Relaxed surfaces of Ga2Cu2Li4Se5S3Cs4 (C2)

Miller indices refer to the conventional cell with roughly a = 23.4 Å, b = 11.7 Å, c = 11.3 Å, beta = 141.1°. A slab's termination, or an adsorbate's site, needn't be the most stable one. Unless it was free, the lattice is the bulk crystal's, which may come from another functional.

A (42-3) slab (32 Cs, 16 Cu, 16 Ga, 32 Li, 24 S and 40 Se atoms), relaxed in r2SCAN with the first 80 atoms held:
160
Lattice="9.7685 0 0 2.6813 32.7005 0 0 0 27.4874" pbc="T T F"
Li 11.513 23.924 11.336
Ga 6.231 3.461 11.427
Li 5.332 7.583 11.387
Ga 4.429 11.704 11.418
Li 3.525 15.747 11.415
Ga 2.652 19.845 11.397
Ga 10.636 27.993 11.37
Li 9.736 32.164 11.415
S 8.413 3.954 12.017
S 6.605 12.154 12.045
Se 4.972 20.345 11.97
Se 3.156 28.566 11.984
Cs 10.155 10.841 12.141
Se 4.199 24.429 12.14
Se 12.176 32.68 12.124
Cs 2.2 2.638 12.16
Cs 1.311 6.714 12.189
S 7.687 8.1 12.229
S 3.068 13.374 12.24
Cs 9.353 14.858 12.198
Se 5.965 16.296 12.155
Cs 8.404 18.984 12.177
Cs 7.562 23.03 12.215
S 10.136 25.904 12.215
Cs 6.69 27.115 12.21
Cs 5.775 31.234 12.17
S 5.673 1.377 12.267
Se 4.763 5.204 12.292
Se 3.803 9.506 12.264
Se 2.043 17.672 12.327
Se 10.948 21.574 12.275
Se 9.236 29.747 12.328
Cu 7.923 1.805 12.915
Li 6.254 9.932 12.933
Cu 3.528 22.148 12.929
Li 7.152 5.837 12.957
Li 5.302 13.975 13.006
Cu 4.426 18.11 12.956
Li 2.626 26.26 13.004
Cu 11.558 30.413 12.991
Li 8.867 4.073 14.481
Ga 7.991 8.142 14.516
Li 5.368 20.433 14.533
Ga 2.688 32.694 14.543
Li 7.09 12.313 14.561
Ga 6.266 16.31 14.573
Ga 4.465 24.553 14.563
Li 3.56 28.597 14.56
Se 2.326 0.494 15.116
Se 10.279 8.715 15.13
S 8.449 16.803 15.162
S 6.64 25.004 15.191
Se 1.554 4.578 15.286
Cs 3.129 11.383 15.316
Se 9.53 12.829 15.27
Cs 2.235 15.488 15.305
Cs 11.115 19.563 15.334
Cs 10.191 23.69 15.287
Cs 9.388 27.708 15.344
Se 6.001 29.146 15.301
Cs 8.44 31.833 15.323
Se 8.303 1.723 15.42
Cs 4.916 3.178 15.361
S 7.491 6.052 15.361
Cs 4.044 7.264 15.356
S 5.709 14.227 15.412
Se 4.799 18.053 15.437
S 7.722 20.949 15.375
Se 3.838 22.355 15.41
S 3.103 26.224 15.386
Se 6.59 9.896 15.474
Se 11.847 30.521 15.473
Cu 0.883 2.296 16.075
Li 9.749 6.409 16.15
Cu 8.912 10.562 16.137
Cu 7.959 14.654 16.061
Li 7.188 18.686 16.103
Li 6.29 22.781 16.079
Cu 4.462 30.959 16.102
Li 5.338 26.825 16.152
Li 8.227 27.48 8.265
Li 3.668 2.917 8.358
Li 1.877 11.178 8.365
Li 9.877 19.367 8.387
Ga 10.687 15.21 8.647
Ga 8.969 23.287 8.645
Ga 7.13 31.596 8.604
Ga 2.725 7.031 8.703
Se 5.008 7.513 8.683
Se 3.185 15.735 8.746
Se 6.484 29.367 8.69
Se 9.163 16.947 8.839
S 11.121 23.775 8.849
Se 7.459 25.052 8.801
S 3.047 0.565 8.879
Se 2.035 4.809 8.887
Se 1.175 8.773 8.864
S 8.363 21.19 8.891
S 9.274 32.035 8.922
Se 5.985 3.499 8.994
Se 4.241 11.571 8.981
S 10.13 13.095 8.956
Se 2.444 19.798 8.965
Cs 6.611 14.254 9.147
Cs 5.679 18.339 9.112
Cs 4.753 22.487 9.097
Cs 3.843 26.521 9.075
S 10.407 27.96 9.075
Cs 2.934 30.683 9.097
Cs 9.198 1.998 9.173
Cs 8.324 6.132 9.209
Cs 7.454 10.162 9.233
Cu 3.581 9.281 9.829
Cu 10.667 21.624 9.848
Li 9.862 25.723 9.803
Li 8.975 29.771 9.78
Li 5.331 1.207 9.872
Cu 4.454 5.324 9.853
Li 2.715 13.405 9.856
Cu 1.805 17.519 9.882
Li 2.811 0.597 17.684
Li 8.929 16.965 17.656
Ga 8.014 20.988 17.718
Ga 1.809 4.685 17.769
Li 0.968 8.711 17.754
Ga 9.84 12.847 17.759
Li 7.136 25.159 17.771
Ga 6.272 29.177 17.778
S 5.132 1.101 18.24
S 3.989 5.133 18.307
Se 3.387 9.29 18.336
Se 2.445 13.365 18.324
Se 1.604 17.437 18.315
Se 10.332 21.513 18.317
S 8.472 29.668 18.282
Cs 7.588 3.805 18.441
Se 9.618 25.678 18.354
Se 1.198 2.482 18.55
S 10.211 6.362 18.503
Cs 6.793 7.883 18.513
Cs 5.797 11.955 18.532
Se 8.325 14.575 18.54
S 7.5 18.887 18.47
S 5.734 27.077 18.519
Cs 11.14 32.463 18.536
Se 9.204 10.657 18.611
Cu 1.861 11.058 18.598
Cu 10.697 15.205 18.577
Cs 4.944 16.054 18.566
Cs 4.119 20.087 18.622
Se 6.59 22.734 18.621
Cu 8.942 23.455 18.616
Cs 3.143 24.28 18.581
Cu 8.084 27.43 18.609
Cs 12.038 28.323 18.587
Se 4.816 30.931 18.575
Li 3.763 2.829 18.983
Li 7.283 31.658 18.994
Li 2.727 7.035 19.091
Li 9.802 19.158 19.137

A (10-1) slab (16 Cs, 8 Cu, 8 Ga, 16 Li, 12 S and 20 Se atoms), relaxed in r2SCAN:
80
Lattice="11.8257 0 0 0 16.4657 0 0 0 27.7408" pbc="T T F"
S 7.27 1.039 8.285
Cs 4.566 7.243 8.619
Li 8.887 15.854 8.854
Ga 6.126 15.911 9.235
Se 7.161 13.837 9.326
Se 4.487 4.08 9.443
Se 10.45 4.145 9.351
Li 5.961 2.124 9.968
Li 8.83 2.074 9.982
Li 3.114 2.081 10.054
Cs 7.49 10.202 10.173
Cs 1.542 10.227 10.287
Cu 11.381 2.184 10.405
Se 1.502 6.835 10.436
S 4.432 0.057 10.515
Se 10.433 0.071 10.632
S 7.29 6.596 10.692
Cu 8.792 4.713 11.077
Ga 0.089 4.843 11.062
Cu 2.714 4.812 11.096
Ga 5.959 4.777 11.224
Cs 10.207 13.204 11.526
Cs 4.475 13.164 11.646
Se 1.463 2.834 11.802
S 7.314 3.026 11.836
Se 10.466 9.511 12
S 4.586 9.5 12.062
Li 8.921 7.33 12.352
Cu 0.063 7.397 12.365
Li 2.987 7.47 12.416
Li 5.951 7.446 12.516
Cs 1.457 15.823 12.672
Cs 7.451 15.862 12.74
Se 4.441 5.472 13.024
Se 10.503 5.461 12.988
S 1.388 12.008 13.343
Se 7.323 12.005 13.386
Li 2.993 10.224 13.798
Cs 4.408 1.913 13.877
Cs 10.321 1.936 13.863
Ga 5.928 10.082 13.864
Li 8.906 10.091 13.943
Ga 0.015 10.233 13.877
Se 1.41 8.31 14.355
S 7.301 8.307 14.398
Se 10.354 14.843 14.717
Se 4.591 14.854 14.753
Cs 1.538 4.453 15.001
Cs 7.37 4.493 15.069
Li 0.038 12.869 15.224
Li 8.9 12.846 15.325
Cu 5.976 12.918 15.375
Li 3.008 12.985 15.389
Se 4.553 10.804 15.74
S 10.499 10.815 15.679
S 1.401 0.824 15.904
Se 7.376 1.015 15.939
Cs 10.388 7.151 16.095
Cs 4.294 7.111 16.215
Ga 0.046 15.539 16.517
Cu 8.627 15.503 16.644
Ga 6.002 15.472 16.679
Cu 2.879 15.602 16.664
S 1.377 13.719 17.049
Se 4.52 3.779 17.109
S 10.344 3.793 17.225
Cu 5.468 1.666 17.336
Se 7.415 13.48 17.305
Cs 7.454 10.088 17.453
Cs 1.577 10.114 17.567
Li 9.027 1.768 17.686
Li 0.048 1.725 17.773
Li 2.917 1.776 17.759
Se 10.4 16.235 18.298
Se 1.249 6.478 18.415
Se 4.537 16.17 18.39
Ga 0.213 4.405 18.506
Li 2.974 4.461 18.887
Cs 10.479 13.072 19.122
S 1.357 2.811 19.456

A (210) slab (32 Cs, 16 Cu, 16 Ga, 32 Li, 24 S and 40 Se atoms), relaxed in r2SCAN with the first 80 atoms held:
160
Lattice="11.3966 0 0 4.4139 27.9599 0 0 0 27.5027" pbc="T T F"
Cu 2.207 1.554 11.343
Li 11.326 4.967 11.449
Li 9.042 8.483 11.435
Li 6.692 11.908 11.372
Cu 4.414 15.468 11.385
Cu 13.558 18.938 11.359
Li 11.182 22.414 11.359
Cu 8.873 25.965 11.418
Se 0.261 0.081 12.03
Se 11.468 17.728 12.036
Cs 7.905 0.283 12.145
S 1.959 3.78 12.149
S 9.301 3.803 12.144
Se 7.032 7.034 12.094
S 4.662 10.765 12.141
S 8.716 10.779 12.122
Se 2.473 14.031 12.067
S 9.336 21.037 12.133
Se 6.828 24.674 12.054
Cs 5.616 3.68 12.218
Cs 3.302 7.224 12.163
Cs 12.401 10.659 12.201
Cs 10.112 14.153 12.214
Cs 7.825 17.699 12.186
Cs 5.526 21.215 12.181
Cs 14.606 24.685 12.18
Se 10.963 24.833 12.219
S 10.888 7.191 12.344
Se 4.207 17.808 12.25
Se 4.153 0.3 12.376
Se 6.355 14.233 12.387
Se 13.192 21.196 12.382
Li 11.356 2.489 12.944
Ga 9.042 5.949 12.954
Li 6.661 9.491 12.963
Ga 4.414 12.897 13.006
Li 13.526 16.445 12.995
Ga 11.182 19.952 12.99
Li 8.906 23.414 12.963
Ga 6.621 26.926 12.975
Li 8.975 3.433 14.512
Cu 4.414 10.532 14.497
Li 8.899 20.886 14.525
Cu 6.621 24.446 14.538
Cu 15.765 27.916 14.512
Cu 6.666 6.984 14.572
Li 13.533 13.945 14.602
Li 11.249 17.461 14.589
Se 4.621 5.693 15.207
Se 2.468 9.06 15.183
Se 9.239 16.012 15.247
Se 4.68 23.009 15.22
Se 13.675 26.706 15.189
S 7.129 2.056 15.286
Cs 3.319 2.234 15.334
Cs 1.003 5.703 15.333
Cs 10.112 9.261 15.298
S 4.166 12.758 15.302
S 11.508 12.781 15.298
Cs 5.509 16.202 15.316
S 6.869 19.743 15.295
S 10.923 19.757 15.276
Cs 10.032 26.677 15.34
Se 8.756 5.851 15.372
Cs 7.823 12.658 15.372
Cs 3.212 19.637 15.355
Cs 12.319 23.132 15.367
Se 6.414 26.786 15.404
Se 10.985 2.214 15.535
Se 6.36 9.278 15.529
S 13.095 16.169 15.498
Se 8.562 23.212 15.541
Ga 8.975 0.97 16.144
Li 6.699 4.432 16.116
Ga 4.414 7.944 16.129
Li 2.167 11.467 16.097
Ga 11.249 14.927 16.107
Li 8.868 18.469 16.116
Li 4.336 25.423 16.149
Ga 6.621 21.875 16.159
Li 8.893 13.525 8.362
Li 4.631 2.858 8.479
Li 13.639 23.921 8.487
Li 11.276 27.609 8.546
Cs 5.576 8.723 8.824
Se 11.646 5.022 8.899
Cu 2.178 6.547 8.884
Se 9.204 8.714 8.89
Cu 11.344 9.917 8.891
Se 4.602 15.67 8.918
Cu 6.691 16.961 8.907
Se 13.895 19.095 8.898
Cs 10.141 19.255 8.948
Cu 4.452 20.678 8.917
Se 9.246 26.035 8.948
Cs 10.204 1.707 9.02
S 2.48 1.767 9.034
Cs 7.931 5.117 8.999
S 7.08 12.041 9.012
Cs 3.327 12.194 8.957
Cs 12.393 15.771 8.999
Cs 7.789 22.708 8.955
S 11.514 22.783 9.01
Cs 5.581 26.205 8.967
Se 4.179 5.241 9.198
Se 2.013 8.859 9.179
Se 10.935 12.267 9.19
Se 8.751 15.865 9.177
Se 6.437 19.337 9.166
S 13.099 26.172 9.206
S 6.561 1.832 9.279
S 4.186 22.837 9.266
Ga 4.448 17.969 9.746
Ga 11.252 24.925 9.735
Li 4.553 0.544 9.821
Ga 2.21 3.919 9.792
Li 11.304 7.462 9.784
Ga 8.946 10.959 9.78
Li 6.722 14.427 9.772
Li 13.566 21.555 9.786
Cu 4.512 5.508 17.644
Cu 2.17 8.992 17.624
Cu 6.723 19.475 17.614
Li 6.779 1.952 17.675
Li 11.267 12.511 17.675
Cu 8.915 16.018 17.682
Li 4.439 22.912 17.752
Li 13.487 26.501 17.752
Cs 5.432 11.196 18.337
Cs 3.178 14.64 18.343
Cs 12.25 18.206 18.283
Cs 0.929 0.575 18.42
S 8.766 0.82 18.435
Cs 10.016 4.11 18.45
Cs 7.789 7.666 18.399
Cs 9.985 21.603 18.426
Cs 7.587 25.084 18.407
Se 11.014 14.899 18.542
S 6.45 21.728 18.454
S 4.711 0.809 18.617
Se 4.24 7.849 18.562
S 9.396 11.053 18.566
Se 4.663 18.059 18.599
S 15.337 25.145 18.644
Se 2.398 4.037 18.712
Se 11.474 7.666 18.653
Se 6.881 14.653 18.666
S 13.768 21.741 18.702
Se 6.364 4.303 18.794
Se 1.864 11.212 18.777
Ga 6.713 16.977 18.822
Se 8.635 18.291 18.812
Se 11.475 25.006 18.822
Ga 4.446 2.978 18.909
Ga 11.291 9.966 18.868
Ga 13.522 23.913 18.938
Li 2.288 6.532 19.18
Li 9.091 13.47 19.161
Li 4.532 20.545 19.161
Li 11.247 27.608 19.205

A (11-1) slab (16 Cs, 8 Cu, 8 Ga, 16 Li, 12 S and 20 Se atoms), relaxed in r2SCAN with the first 37 atoms held:
80
Lattice="9.7685 0 0 0.0355 13.2288 0 0 0 31.9398" pbc="T T F"
Se 0.51 8.606 12.507
Se 6.59 9.835 12.56
Li 8.867 3.943 12.981
Cu 8.912 10.639 13.046
Cs 4.044 7.25 13.071
S 7.491 6.075 13.364
Se 1.554 4.625 13.642
Cs 4.916 3.283 14.047
Li 9.749 6.608 14.046
Ga 0.042 13.224 14.01
Se 2.326 0.617 14.448
Se 8.303 1.883 14.451
Cu 0.883 2.596 14.95
Li 0.915 9.248 15.001
Cs 5.794 12.573 14.973
Se 9.201 11.334 15.43
Se 3.355 9.957 15.59
Cu 1.816 11.909 15.937
Ga 1.819 5.322 15.966
Cs 6.743 8.571 15.974
S 0.458 7.14 16.368
S 3.995 5.908 16.468
Li 2.722 1.312 16.916
Cs 7.545 4.656 16.874
Li 2.692 7.905 16.969
Se 1.193 3.387 17.311
S 5.077 2.014 17.611
Cs 8.469 0.658 17.901
Li 3.644 3.96 17.859
Ga 3.656 10.546 17.936
S 5.838 11.165 18.391
Se 2.189 12.444 18.361
Cs 9.393 9.921 18.842
Li 4.48 6.661 18.874
Li 4.578 13.218 18.857
S 3.098 8.722 19.246
Se 6.92 7.33 19.44
Ga 4.424 10.631 8.684
S 6.57 11.198 8.733
S 3.063 12.308 8.652
Cs 0.24 10.193 8.995
Li 5.244 13.158 9.088
Li 5.638 6.674 9.157
Se 3.842 8.464 9.277
S 7.812 7.356 9.856
Cs 1.229 5.949 10.123
Li 6.347 9.222 10.087
Se 4.83 4.512 10.283
Ga 6.357 2.804 10.563
S 8.511 3.258 10.606
Cs 2.128 1.861 10.944
Li 7.26 5.376 11.058
Li 7.144 11.949 11.062
S 5.7 0.828 11.281
Se 9.525 12.633 11.651
Cu 8.01 1.37 12.063
Ga 8.005 7.921 12.081
Cs 3.035 11.143 12.194
Ga 5.339 2.618 19.844
Cu 5.346 9.283 19.839
Cs 0.542 5.991 19.852
Se 7.63 3.269 20.315
Se 3.96 4.553 20.307
Li 6.279 11.852 20.763
Cs 1.302 1.985 20.877
Cu 6.266 5.385 20.879
S 4.821 0.819 21.162
Se 8.716 12.489 21.279
Li 7.166 1.099 21.566
Ga 7.216 7.963 21.837
Cs 2.288 11.243 21.827
Cu 8.016 10.41 22.117
Se 5.66 9.819 22.245
Se 9.581 8.623 22.313
Li 8.24 4.192 22.609
Cs 3.168 7.252 22.794
Cu 9.182 6.457 23.148
Se 6.64 6.064 23.234
Se 0.775 4.573 23.264
Cs 4.119 3.391 23.695

A (31-2) slab (16 Cs, 8 Cu, 8 Ga, 16 Li, 12 S and 20 Se atoms), relaxed in r2SCAN with the first 32 atoms held:
80
Lattice="9.7685 0 0 2.6458 20.0989 0 0 0 27.2617" pbc="T T F"
Se 3.355 8.568 11.556
Se 9.201 9.899 11.941
Li 8.903 16.23 11.94
Li 2.692 6.142 12.033
Cs 5.794 11.219 11.998
Se 2.362 12.596 12.006
Se 8.338 13.762 12.5
Ga 5.38 0.144 12.611
Cu 1.816 10.233 12.631
Cs 4.952 15.209 12.669
Se 11.358 16.603 12.814
S 7.526 18.048 13.118
Cu 10.687 14.226 13.236
Se 7.668 0.614 13.307
Li 4.48 4.258 13.308
Cs 4.08 19.245 13.303
Se 3.979 1.727 13.832
Cs 0.518 3.22 13.909
Ga 3.656 8.203 13.946
Li 9.785 18.276 13.954
Se 6.92 4.656 14.09
S 3.098 6.014 14.449
Cs 9.393 7.276 14.54
Cu 6.302 2.281 14.591
S 5.838 8.598 14.605
Li 2.757 12.281 14.551
Se 2.189 9.789 15.072
Cu 5.348 6.335 15.156
Cs 8.505 11.297 15.207
Ga 11.623 16.346 15.227
S 5.112 12.66 15.464
Se 10.997 14.042 15.718
Li 7.152 12.238 8.268
Se 6.519 9.935 8.661
Cs 3.174 10.782 8.712
Se 9.62 12.602 8.938
S 5.753 14.019 9.165
Ga 6.356 16.113 9.205
Cs 2.203 15.156 9.433
Li 2.969 0.151 9.453
S 8.518 16.536 9.489
Se 4.838 17.819 9.663
Cu 8.454 10.541 9.757
Cu 8.05 14.23 10.078
Cs 11.002 19.184 10.081
Se 1.203 1.874 10.193
S 5.149 0.488 10.351
Ga 1.841 4.089 10.44
Li 7.25 18.283 10.709
Cs 7.421 3.22 10.802
S 3.98 4.485 10.823
S 10.2 5.673 11
Cs 6.634 7.318 10.991
Li 10.72 8.08 10.98
Li 3.695 2.139 11.318
Ga 9.825 12.216 11.316
Li 4.521 10.226 15.793
S 4.038 16.681 15.849
Li 8.14 0.228 15.875
Cs 7.705 15.394 15.998
Li 3.684 14.434 16.259
S 10.281 17.855 16.27
Ga 7.221 4.293 16.529
Cs 6.854 19.409 16.497
Se 0.788 0.687 16.573
Li 6.328 8.317 17.04
Li 2.777 18.452 16.952
Se 6.602 1.995 17.057
Cu 9.025 2.387 17.113
Cs 3.2 3.312 17.128
Se 9.59 4.716 17.202
Ga 5.705 12.021 17.526
Se 5.72 5.874 17.614
Cu 8.091 6.493 17.767
Cs 2.29 7.313 17.796
Se 8.718 8.763 17.892
S 4.808 10.133 18.216
Cs 11.039 11.454 18.414
Se 7.499 12.831 18.643
Li 7.155 10.238 19.063
